Relaxed surfaces of NiCo3Te8 (P-3m1)

Miller indices refer to the conventional cell with roughly a = 7.6 Å, c = 5.6 Å. A slab's termination, or an adsorbate's site, needn't be the most stable one. Unless it was free, the lattice is the bulk crystal's, which may come from another functional.

A (0001) slab (6 Co, 2 Ni and 16 Te atoms), relaxed in r2SCAN:
24
Lattice="7.572 0 0 -3.786 6.5575 0 0 0 22.5961" pbc="T T F"
Te 3.786 2.186 7.145
Te 0 2.215 7.162
Te -1.868 5.45 7.162
Te 1.868 5.45 7.162
Ni 0 0 8.493
Co -1.892 3.279 8.509
Co 1.892 3.279 8.509
Co 0 6.557 8.509
Te 1.916 1.106 9.793
Te 5.656 1.106 9.793
Te 3.786 4.345 9.793
Te 0 4.372 9.84
Te 0 2.212 12.803
Te 3.786 2.186 12.756
Te -1.87 5.451 12.803
Te 1.87 5.451 12.803
Ni 0 0 14.103
Co 3.786 0.001 14.087
Co 1.894 3.278 14.087
Co 5.678 3.278 14.087
Te 1.918 1.107 15.434
Te 5.654 1.107 15.434
Te 3.786 4.343 15.434
Te 0 4.372 15.452
